Relaxed surfaces of Sr7BaTc4Ti4O24 (P4/mmm)

Miller indices refer to the conventional cell with roughly a = 11.2 Å, c = 3.9 Å. A slab's termination, or an adsorbate's site, needn't be the most stable one. Unless it was free, the lattice is the bulk crystal's, which may come from another functional.

A (110) slab (4 Ba, 96 O, 28 Sr, 16 Tc and 16 Ti atoms), relaxed in r2SCAN with the first 80 atoms held:
160
Lattice="7.8751 0 0 0 15.7847 0 0 0 29.6032" pbc="T T F"
O 0 0 11.827
O 3.938 0 11.827
Tc 0 1.982 11.829
O 1.969 1.988 11.823
Tc 3.938 1.982 11.829
O 5.906 1.988 11.823
O 0 3.969 11.824
O 3.938 3.969 11.824
Ti 0 5.903 11.822
O 1.969 5.899 11.817
Ti 3.938 5.903 11.822
O 5.906 5.899 11.817
O 0 7.892 11.788
O 3.938 7.892 11.788
Ti 0 9.882 11.822
O 1.969 9.886 11.817
Ti 3.938 9.882 11.822
O 5.906 9.886 11.817
O 0 11.816 11.824
O 3.938 11.816 11.824
Tc 0 13.803 11.829
O 1.969 13.797 11.823
Tc 3.938 13.803 11.829
O 5.906 13.797 11.823
Sr 1.969 0 13.811
Sr 5.906 0 13.811
O 0 1.983 13.811
O 3.938 1.983 13.811
Sr 1.969 3.99 13.811
Sr 5.906 3.99 13.811
O 0 5.87 13.811
O 3.938 5.87 13.811
Ba 1.969 7.892 13.811
Ba 5.906 7.892 13.811
O 0 9.915 13.811
O 3.938 9.915 13.811
Sr 1.969 11.795 13.811
Sr 5.906 11.795 13.811
O 0 13.801 13.811
O 3.938 13.801 13.811
O 0 0 15.794
O 3.938 0 15.794
Tc 0 1.982 15.792
O 1.969 1.988 15.798
Tc 3.938 1.982 15.792
O 5.906 1.988 15.798
O 0 3.969 15.798
O 3.938 3.969 15.798
Ti 0 5.903 15.8
O 1.969 5.899 15.804
Ti 3.938 5.903 15.8
O 5.906 5.899 15.804
O 0 7.892 15.833
O 3.938 7.892 15.833
Ti 0 9.882 15.8
O 1.969 9.886 15.804
Ti 3.938 9.882 15.8
O 5.906 9.886 15.804
O 0 11.816 15.798
O 3.938 11.816 15.798
Tc 0 13.803 15.792
O 1.969 13.797 15.798
Tc 3.938 13.803 15.792
O 5.906 13.797 15.798
O 0 5.905 17.735
O 3.938 5.905 17.735
Sr 1.969 7.892 17.713
Sr 5.906 7.892 17.713
O 0 9.879 17.735
O 3.938 9.879 17.735
Sr 1.969 0 17.801
Sr 5.906 0 17.801
O 0 1.987 17.779
O 3.938 1.987 17.779
Sr 1.969 3.946 17.757
Sr 5.906 3.946 17.757
Sr 1.969 11.839 17.757
Sr 5.906 11.839 17.757
O 0 13.798 17.779
O 3.938 13.798 17.779
O 1.969 1.957 7.934
O 5.906 1.957 7.934
O 0 3.913 7.939
O 3.938 3.913 7.939
O 1.969 5.907 7.928
O 5.906 5.907 7.928
O 0 7.892 7.947
O 3.938 7.892 7.947
O 1.969 9.878 7.928
O 5.906 9.878 7.928
O 0 11.871 7.939
O 3.938 11.871 7.939
O 1.969 13.828 7.934
O 5.906 13.828 7.934
O 0 0 7.956
O 3.938 0 7.956
Ti 0 1.965 8.02
Ti 3.938 1.965 8.02
Tc 0 5.911 7.969
Tc 3.938 5.911 7.969
Tc 0 9.873 7.969
Tc 3.938 9.873 7.969
Ti 0 13.819 8.02
Ti 3.938 13.819 8.02
Sr 1.969 0 9.695
Sr 5.906 0 9.695
Sr 1.969 3.941 9.729
Sr 5.906 3.941 9.729
Sr 1.969 11.844 9.729
Sr 5.906 11.844 9.729
O 0 1.979 9.843
O 3.938 1.979 9.843
Sr 1.969 7.892 9.784
Sr 5.906 7.892 9.784
O 0 13.806 9.843
O 3.938 13.806 9.843
O 0 5.9 9.864
O 3.938 5.9 9.864
O 0 9.885 9.864
O 3.938 9.885 9.864
O 1.969 1.974 19.741
O 5.906 1.974 19.741
O 0 3.932 19.728
O 3.938 3.932 19.728
O 1.969 5.912 19.75
O 5.906 5.912 19.75
O 1.969 9.873 19.75
O 5.906 9.873 19.75
O 0 11.853 19.728
O 3.938 11.853 19.728
O 1.969 13.811 19.741
O 5.906 13.811 19.741
O 0 0 19.763
O 3.938 0 19.763
Ti 0 1.981 19.779
Ti 3.938 1.981 19.779
Tc 0 5.916 19.765
Tc 3.938 5.916 19.765
O 0 7.892 19.761
O 3.938 7.892 19.761
Tc 0 9.869 19.765
Tc 3.938 9.869 19.765
Ti 0 13.804 19.779
Ti 3.938 13.804 19.779
Sr 1.969 3.964 21.488
Sr 5.906 3.964 21.488
Sr 1.969 7.892 21.51
Sr 5.906 7.892 21.51
Sr 1.969 11.82 21.488
Sr 5.906 11.82 21.488
Ba 1.969 0 21.686
Ba 5.906 0 21.686
O 0 2.05 21.693
O 3.938 2.05 21.693
O 0 13.735 21.693
O 3.938 13.735 21.693
O 0 5.906 21.762
O 3.938 5.906 21.762
O 0 9.879 21.762
O 3.938 9.879 21.762

A (110) slab (4 Ba, 96 O, 28 Sr, 16 Tc and 16 Ti atoms), relaxed in r2SCAN:
160
Lattice="7.8751 0 0 0 15.7847 0 0 0 31.5847" pbc="T T F"
O 0 9.507 7.839
O 3.938 9.507 7.84
O 0 5.946 7.897
O 3.938 5.948 7.897
Sr 1.969 8.012 8.029
Sr 5.906 8.012 8.029
Sr 1.969 4.231 8.146
Sr 5.906 4.231 8.146
O 0 3.865 9.531
O 3.938 3.865 9.53
Ti 0 10.002 9.528
Ti 3.938 10.001 9.529
O 1.969 1.991 9.668
O 5.906 1.991 9.668
O 0 11.841 9.74
O 3.938 11.841 9.741
Ti 0 6.023 9.808
Ti 3.938 6.023 9.808
O 1.969 9.799 9.83
O 5.906 9.799 9.83
Tc 0 1.906 9.928
Tc 3.938 1.906 9.928
O 1.969 5.864 9.88
O 5.906 5.864 9.88
O 0 7.837 9.903
O 3.938 7.838 9.905
O 1.969 13.81 9.913
O 5.906 13.81 9.913
Tc 0 13.79 9.973
Tc 3.938 13.789 9.973
O 0 15.756 10.076
O 3.938 15.756 10.077
Sr 1.969 11.71 11.644
Sr 5.906 11.71 11.644
O 0 2.252 11.776
O 3.938 2.252 11.776
O 0 5.752 11.843
O 3.938 5.751 11.843
Ba 1.968 7.968 11.836
Ba 5.907 7.968 11.836
O 0 13.551 11.843
O 3.938 13.55 11.843
Sr 1.969 15.707 11.84
Sr 5.906 15.707 11.84
Sr 1.969 4.058 11.914
Sr 5.906 4.058 11.914
O 0 10.02 11.941
O 3.938 10.021 11.941
O 0 15.777 13.557
O 3.938 15.777 13.558
Tc 0 1.978 13.81
O 1.969 1.984 13.761
Tc 3.938 1.978 13.81
O 5.906 1.984 13.761
Ti 0 5.942 13.82
O 1.969 5.895 13.837
Ti 3.938 5.942 13.819
O 5.906 5.895 13.837
O 0 7.876 13.783
O 3.938 7.876 13.781
Ti 0 9.926 13.789
Ti 3.938 9.925 13.789
O 1.969 13.803 13.826
O 5.906 13.803 13.826
O 1.969 9.879 13.909
O 5.906 9.879 13.909
Tc 0 13.792 13.853
Tc 3.938 13.792 13.854
O 0 3.969 13.964
O 3.938 3.97 13.964
O 0 11.819 14.06
O 3.938 11.819 14.06
O 0 1.805 15.734
O 3.938 1.805 15.734
Sr 1.969 7.92 15.72
Sr 5.906 7.92 15.72
Sr 1.969 3.93 15.784
Sr 5.906 3.93 15.784
O 0 6.072 15.787
O 3.938 6.072 15.787
Sr 1.969 11.822 15.801
Sr 5.906 11.822 15.801
O 0 13.964 15.798
O 3.938 13.965 15.798
Sr 1.969 0.028 15.865
Sr 5.906 0.028 15.865
O 0 9.697 15.851
O 3.938 9.697 15.851
O 0 3.927 17.524
O 3.938 3.926 17.524
O 0 11.862 17.621
O 3.938 11.862 17.62
O 1.969 1.986 17.675
O 5.906 1.986 17.675
Tc 0 5.9 17.731
Tc 3.938 5.9 17.731
O 1.969 13.787 17.748
O 5.906 13.787 17.748
Ti 0 2.033 17.796
Ti 3.938 2.033 17.796
O 1.969 5.911 17.759
O 5.906 5.911 17.759
Tc 0 9.87 17.775
O 1.969 9.876 17.824
Tc 3.938 9.87 17.775
O 5.906 9.876 17.824
Ti 0 13.834 17.765
Ti 3.938 13.835 17.766
O 0 15.768 17.802
O 3.938 15.769 17.804
O 0 7.884 18.028
O 3.938 7.884 18.027
O 0 2.128 19.643
O 3.938 2.129 19.644
Ba 1.968 0.076 19.749
Ba 5.907 0.076 19.749
O 0 5.658 19.741
O 3.938 5.658 19.741
Sr 1.969 7.815 19.745
Sr 5.906 7.815 19.745
Sr 1.969 11.95 19.67
Sr 5.906 11.95 19.67
O 0 13.644 19.741
O 3.938 13.644 19.741
O 0 10.145 19.809
O 3.938 10.144 19.809
Sr 1.969 3.818 19.941
Sr 5.906 3.818 19.941
O 0 7.863 21.509
O 3.938 7.863 21.508
Tc 0 5.897 21.612
Tc 3.938 5.897 21.612
O 1.969 5.917 21.671
O 5.906 5.917 21.671
Tc 0 9.798 21.657
Tc 3.938 9.798 21.656
O 1.969 13.756 21.704
O 5.906 13.756 21.704
O 0 15.73 21.681
O 3.938 15.73 21.68
O 1.969 1.907 21.755
O 5.906 1.907 21.755
O 0 3.949 21.845
O 3.938 3.949 21.844
Ti 0 13.915 21.777
Ti 3.938 13.915 21.777
O 1.969 9.883 21.917
O 5.906 9.883 21.917
Ti 0 2.11 22.057
Ti 3.938 2.109 22.056
O 0 11.757 22.053
O 3.938 11.757 22.054
Sr 1.969 12.123 23.439
Sr 5.906 12.123 23.439
Sr 1.969 0.119 23.555
Sr 5.906 0.119 23.555
O 0 1.615 23.745
O 3.938 1.614 23.744
O 0 13.838 23.688
O 3.938 13.84 23.688

A (111) slab (4 Ba, 96 O, 28 Sr, 16 Tc and 16 Ti atoms, net moment 4 μB), relaxed in r2SCAN with the first 72 atoms held:
160
Lattice="11.8357 0 0 1.31 11.763 0 0 0 29.8935" pbc="T T F"
O 0.013 0.011 12.309
O 4.608 1.448 12.295
Tc 10.526 1.487 12.308
O 9.204 2.971 12.31
O 1.949 4.419 12.295
Ti 7.916 4.414 12.311
O 6.611 5.916 12.326
O 11.181 7.337 12.298
Ti 5.263 7.379 12.311
O 3.971 8.819 12.31
Tc 2.643 10.296 12.308
O 8.53 10.3 12.298
Sr 7.21 1.215 13.185
O 11.847 2.677 13.195
Ba 4.608 4.123 13.185
O 9.204 5.57 13.175
Sr 2.006 7.031 13.185
O 6.554 8.531 13.175
Sr 11.181 10.005 13.185
O 3.971 11.478 13.195
O 2.604 2.33 14.044
Ti 3.953 0.868 14.059
O 9.871 0.909 14.072
Ti 1.3 3.833 14.059
O 7.266 3.827 14.075
O 11.847 5.276 14.06
O 4.608 6.798 14.075
Tc 10.526 6.76 14.062
O 9.203 8.235 14.061
O 1.996 9.709 14.072
Tc 7.883 9.713 14.062
O 6.554 11.191 14.06
O 5.302 2.03 14.947
Sr 9.871 3.537 14.947
O 2.604 5.044 14.947
Sr 7.21 6.452 14.927
O 11.848 7.941 14.947
Sr 4.608 9.419 14.947
O 9.203 10.897 14.947
Sr 0.696 0.622 14.966
O 3.298 0.276 15.819
Tc 9.216 0.315 15.831
O 7.894 1.799 15.834
O 0.639 3.247 15.819
Ti 6.606 3.242 15.835
O 5.302 4.744 15.85
Ti 3.953 6.207 15.835
O 9.871 6.165 15.821
O 2.661 7.647 15.834
Tc 1.333 9.124 15.831
O 7.22 9.128 15.821
O 11.848 10.602 15.832
Sr 5.9 0.043 16.708
O 10.537 1.504 16.719
Ba 3.298 2.951 16.708
O 7.894 4.398 16.698
Sr 0.696 5.859 16.708
O 5.244 7.359 16.698
Sr 9.871 8.833 16.708
O 2.661 10.306 16.719
O 1.294 1.158 17.567
O 5.956 2.655 17.598
Ti 11.826 2.66 17.582
O 10.537 4.103 17.583
O 3.298 5.626 17.598
Tc 9.216 5.587 17.586
O 7.893 7.063 17.585
Tc 6.573 8.541 17.586
O 12.522 8.537 17.596
O 5.244 10.018 17.583
Ti 3.953 11.458 17.582
O 9.871 11.5 17.596
O 3.62 0.617 7.562
O 10.6 1.489 7.868
O 5.432 7.687 7.989
Sr 6.063 0.069 8.069
Sr 3.258 3.08 8.141
O 8.084 6.144 8.069
O 10.372 4.014 8.675
O 1.316 1.218 8.818
O 5.733 2.454 8.753
Tc 11.7 2.556 8.812
O 3.374 5.437 8.83
O 9.726 11.715 8.796
O 12.727 8.732 8.898
Tc 3.985 11.674 8.899
Ti 9.441 5.599 8.979
Ti 6.398 8.742 8.976
O 5.438 10.302 9.049
Sr 12.139 11.072 9.158
Sr 3.169 7.952 9.321
Ba 5.951 5.407 9.38
O 8.065 9.588 9.38
Sr 8.625 2.284 9.641
O 1.318 3.827 9.668
O 10.498 6.876 9.715
Ti 2.538 5.059 10.411
Tc 9.194 10.879 10.448
O 6.302 0.454 10.481
O 3.865 3.296 10.513
O 8.56 5.002 10.525
Tc 11.922 8.057 10.471
O 3.302 10.932 10.462
Ti 5.371 2.163 10.56
O 11.229 2.188 10.603
O 1.381 6.507 10.561
O 6.123 8 10.605
O 10.647 9.576 10.607
O 9.084 0.436 11.408
O 6.656 3.178 11.357
O 4.018 6.229 11.381
Sr 1.939 1.899 11.538
Sr 11.299 4.796 11.46
Sr 8.646 7.723 11.479
O 1.365 9.085 11.511
Sr 5.943 10.607 11.605
Sr 5.917 5.197 18.314
Sr 3.117 8.157 18.306
Sr 8.491 2.368 18.369
O 7.879 9.826 18.359
Sr 12.409 11.107 18.425
O 3.975 0.862 18.478
O 1.307 3.766 18.475
O 10.474 6.775 18.468
O 8.351 4.85 19.227
O 6.619 0.689 19.344
O 11.123 1.914 19.326
O 1.266 6.373 19.31
O 10.476 9.383 19.32
Ti 5.214 2.07 19.404
O 4.03 3.643 19.36
Ti 2.412 4.927 19.411
Tc 11.784 7.886 19.433
O 3.329 10.869 19.38
Tc 9.206 10.862 19.419
O 6.249 8.159 19.58
Sr 6.006 10.671 20.075
O 1.381 9.082 20.171
O 6.472 3.232 20.377
O 9.216 0.246 20.502
Ba 1.881 1.672 20.52
Sr 8.815 7.869 20.584
O 3.698 6.25 20.702
Tc 5.109 7.305 20.816
Ti 2.736 10.009 20.925
Ti 10.357 1.729 20.968
Tc 7.892 4.604 21.036
O 6.383 5.907 20.995
O 4.64 1.483 21.129
O 9.029 2.963 21.119
O 2.059 4.281 21.086
O 11.116 7.29 21.081
O 8.286 10.363 21.07
Sr 11.443 4.938 21.237
O 4.34 9.009 21.218
Sr 7.13 1.056 21.675
Sr 4.475 4.057 21.68
O 2.336 11.352 21.893
O 11.586 2.366 22.014
O 8.987 5.613 22.043

A (100) slab (2 Ba, 48 O, 14 Sr, 8 Tc and 8 Ti atoms, net moment 0.8 μB), relaxed in r2SCAN with the first 32 atoms held:
80
Lattice="7.8751 0 0 -3.9375 11.1615 0 0 0 26.9009" pbc="T T F"
Sr 1.969 0 12.051
Sr 5.906 0 12.051
Tc 0 2.802 12.051
O 1.969 2.811 12.051
Tc 3.938 2.802 12.051
O 5.906 2.811 12.051
Sr -1.969 5.581 12.051
Sr 1.969 5.581 12.051
O -1.969 8.351 12.051
Tc 0 8.359 12.051
O 1.969 8.351 12.051
Tc 3.938 8.359 12.051
O 0 1.402 13.453
O 3.938 1.402 13.453
O 0 4.211 13.452
O 3.938 4.211 13.452
O 0 6.95 13.452
O 3.938 6.95 13.452
O 0 9.759 13.453
O 3.938 9.759 13.453
O -1.969 5.581 14.812
Ti 0 5.581 14.818
O 1.969 5.581 14.812
Ti 3.938 5.581 14.818
Tc 0 0 14.853
O 1.969 0 14.862
Tc 3.938 0 14.853
O 5.906 0 14.862
Sr 1.969 2.821 14.872
Sr 5.906 2.821 14.872
Sr -1.969 8.34 14.872
Sr 1.969 8.34 14.872
O 0 4.077 8.087
O 3.938 4.067 8.094
O 0 7.094 8.094
O 3.938 7.084 8.087
Ti 0 5.584 9.042
Ti 3.938 5.577 9.042
Sr 1.961 3.123 9.095
Sr 5.914 3.123 9.095
Sr -1.976 8.038 9.095
Sr 1.976 8.038 9.095
O 1.997 0 9.512
O 5.878 0 9.512
O -1.969 5.581 9.45
O 1.969 5.581 9.45
Tc 0 0 9.601
Tc 3.938 0 9.627
O 0 1.7 10.327
O 3.938 1.689 10.302
O 0 9.472 10.302
O 3.938 9.462 10.327
O 0 4.226 10.821
O 3.938 4.215 10.819
O 0 6.946 10.819
O 3.938 6.936 10.821
O 0 1.451 16.176
O 3.938 1.45 16.177
O 0 9.711 16.177
O 3.938 9.71 16.176
O 0 4.244 16.289
O 3.938 4.243 16.29
O 0 6.918 16.29
O 3.938 6.917 16.289
Ba -1.969 5.581 17.491
Ba 1.969 5.581 17.491
Ti 0 2.55 17.584
Ti 3.938 2.55 17.584
O 1.968 2.913 17.644
O 5.907 2.913 17.644
O -1.969 8.248 17.644
O 1.969 8.248 17.644
Ti 0 8.611 17.584
Ti 3.938 8.611 17.584
Sr 1.968 0 18.729
Sr 5.907 0 18.729
O 0 1.5 18.995
O 3.938 1.499 18.994
O 0 9.663 18.994
O 3.938 9.661 18.995
